Relaxed surfaces of GaCdSbS (Pca21)

Miller indices refer to the conventional cell with roughly a = 7.3 Å, b = 8.3 Å, c = 6.9 Å. A slab's termination, or an adsorbate's site, needn't be the most stable one. Unless it was free, the lattice is the bulk crystal's, which may come from another functional.

A (010) slab (8 Cd, 8 Ga, 8 S and 8 Sb atoms), relaxed in r2SCAN+rVV10:
32
Lattice="6.9088 0 0 0 7.2469 0 0 0 28.8811" pbc="T T F"
S 2.745 0.467 6.989
S 6.199 3.157 6.989
Cd 0.375 0.972 7.562
Cd 3.83 2.652 7.562
Ga 6.702 4.079 9.041
Ga 3.248 6.792 9.041
Sb 2.397 4.322 9.197
Sb 5.852 6.549 9.197
Sb 2.412 0.675 11.271
Sb 5.866 2.949 11.271
Ga 6.71 0.47 11.382
Ga 3.255 3.153 11.382
Cd 0.148 4.321 13.345
Cd 3.602 6.55 13.345
S 2.707 4.143 13.422
S 6.161 6.727 13.422
S 2.707 0.52 15.459
Cd 0.148 0.697 15.536
Cd 3.602 2.926 15.536
S 6.161 3.104 15.459
Ga 6.71 4.094 17.5
Ga 3.255 6.777 17.5
Sb 2.412 4.298 17.61
Sb 5.866 6.572 17.61
Sb 2.397 0.698 19.684
Sb 5.852 2.925 19.684
Ga 6.702 0.455 19.84
Ga 3.248 3.168 19.84
Cd 0.375 4.595 21.319
Cd 3.83 6.275 21.319
S 2.745 4.09 21.892
S 6.199 6.78 21.892

A (100) slab (8 Cd, 8 Ga, 8 S and 8 Sb atoms), relaxed in r2SCAN+rVV10:
32
Lattice="6.9088 0 0 0 8.2622 0 0 0 26.6554" pbc="T T F"
Sb 5.978 1.003 6.626
S 6.268 5.173 7.171
Cd 3.89 5.192 7.723
Ga 3.729 1.095 7.808
Ga 6.606 7.224 8.164
Cd 0.017 2.976 8.353
S 2.695 3.052 8.414
Sb 2.335 7.276 8.549
Sb 5.857 7.231 10.705
Cd 3.586 3.069 10.875
S 6.154 3.114 10.856
Ga 3.261 7.181 11.036
Ga 6.683 1.116 11.918
S 2.688 5.166 12.071
Cd 0.112 5.195 12.151
Sb 2.366 1.039 12.264
Sb 5.821 1.039 14.392
Cd 3.567 5.195 14.505
S 6.142 5.166 14.584
Ga 3.229 1.116 14.737
Ga 6.715 7.181 15.619
Cd 0.131 3.069 15.78
S 2.699 3.114 15.8
Sb 2.402 7.231 15.951
Sb 5.789 7.276 18.106
S 6.149 3.052 18.242
Cd 3.472 2.976 18.302
Ga 3.151 7.224 18.491
Ga 0.275 1.095 18.848
Cd 0.436 5.192 18.932
S 2.814 5.173 19.484
Sb 2.524 1.003 20.029

A (210) slab (16 Cd, 16 Ga, 16 S and 16 Sb atoms), relaxed in r2SCAN+rVV10 with the first 24 atoms held:
64
Lattice="6.9088 0 0 0 18.0436 0 0 0 27.271" pbc="T T F"
Sb 5.884 13.601 11.35
Ga 3.291 13.646 11.589
Ga 6.745 16.04 11.556
Sb 2.43 16.085 11.795
Cd 3.644 2.73 12.167
S 6.188 2.747 12.33
Ga 6.745 4.998 12.442
Sb 2.43 5.144 12.637
Cd 3.644 9.808 13.019
S 6.188 9.916 13.142
S 2.733 12.204 13.321
Cd 0.189 12.312 13.444
Sb 5.884 16.976 13.827
Ga 3.291 17.122 14.021
S 2.733 1.329 14.134
Cd 0.189 1.346 14.297
Sb 5.884 6.035 14.668
Ga 3.291 6.079 14.908
Ga 6.745 8.474 14.874
Sb 2.43 8.518 15.113
Cd 3.644 13.207 15.485
S 6.188 13.224 15.648
Ga 6.745 15.475 15.76
Sb 2.43 15.621 15.955
Sb 5.968 13.892 6.785
S 2.768 16.557 7.431
Sb 5.986 2.88 7.569
Ga 3.695 14.536 7.779
Cd 0.337 16.032 7.931
Sb 2.5 5.723 8.174
Ga 3.681 3.434 8.599
Ga 0.04 5.015 8.623
S 6.277 10.328 8.841
Ga 6.622 12.609 9.002
Sb 2.371 12.792 9.239
Cd 3.873 10.516 9.288
Cd 3.631 17.421 9.681
S 6.21 17.472 9.797
S 2.734 1.798 9.934
Cd 0.101 1.914 9.994
Sb 5.885 6.496 10.474
Ga 3.257 6.543 10.577
S 2.732 8.841 10.808
Cd 0.152 8.997 10.861
Cd 3.526 2.114 16.502
S 6.176 2.323 16.507
S 2.76 4.643 16.669
Cd 0.188 4.737 16.793
Sb 5.86 9.346 17.196
Ga 3.215 9.435 17.465
S 2.746 11.76 17.477
Cd 0.166 11.777 17.691
Ga 0.272 0.75 17.831
Sb 5.835 16.571 18.01
Ga 3.173 16.657 18.28
Cd 3.79 6.092 18.534
Ga 0.22 7.603 18.691
Sb 2.558 1.099 18.899
S 6.221 5.573 19.047
Cd 3.981 13.139 19.208
Cd 0.383 14.833 19.555
Sb 2.503 8.229 19.696
S 6.264 12.618 19.925
S 2.796 15.165 20.024

A (010) slab (12 Cd, 12 Ga, 12 S and 12 Sb atoms), relaxed in r2SCAN+rVV10 with the first 16 atoms held:
48
Lattice="6.9088 0 0 0 7.2469 0 0 0 37.1433" pbc="T T F"
S 2.733 0.541 15.452
Cd 0.189 0.698 15.502
Cd 3.644 2.926 15.502
S 6.188 3.082 15.452
Ga 6.745 4.089 17.469
Sb 2.43 4.326 17.524
Sb 5.884 6.544 17.524
Ga 3.291 6.781 17.469
Sb 2.43 0.703 19.619
Sb 5.884 2.921 19.619
Ga 6.745 0.466 19.675
Ga 3.291 3.158 19.675
Cd 0.189 4.321 21.641
Cd 3.644 6.549 21.641
S 2.733 4.165 21.691
S 6.188 6.706 21.691
S 2.776 0.471 6.968
S 6.231 3.152 6.968
Cd 0.403 0.966 7.536
Cd 3.858 2.658 7.536
Ga 6.734 4.072 9.022
Ga 3.279 6.799 9.022
Sb 2.428 4.328 9.173
Sb 5.882 6.542 9.173
Sb 2.438 0.678 11.252
Sb 5.892 2.945 11.252
Ga 6.736 0.466 11.357
Ga 3.281 3.158 11.357
Cd 0.168 4.312 13.334
Cd 3.622 6.558 13.334
S 2.731 4.148 13.396
S 6.186 6.722 13.396
S 2.731 0.524 23.747
S 6.186 3.099 23.747
Cd 0.168 0.689 23.809
Cd 3.622 2.935 23.809
Ga 6.736 4.089 25.786
Ga 3.281 6.781 25.786
Sb 2.438 4.302 25.892
Sb 5.892 6.569 25.892
Sb 2.428 0.705 27.97
Sb 5.882 2.919 27.97
Ga 6.734 0.448 28.122
Ga 3.279 3.175 28.122
Cd 0.403 4.589 29.607
Cd 3.858 6.281 29.607
S 2.776 4.095 30.175
S 6.231 6.776 30.175
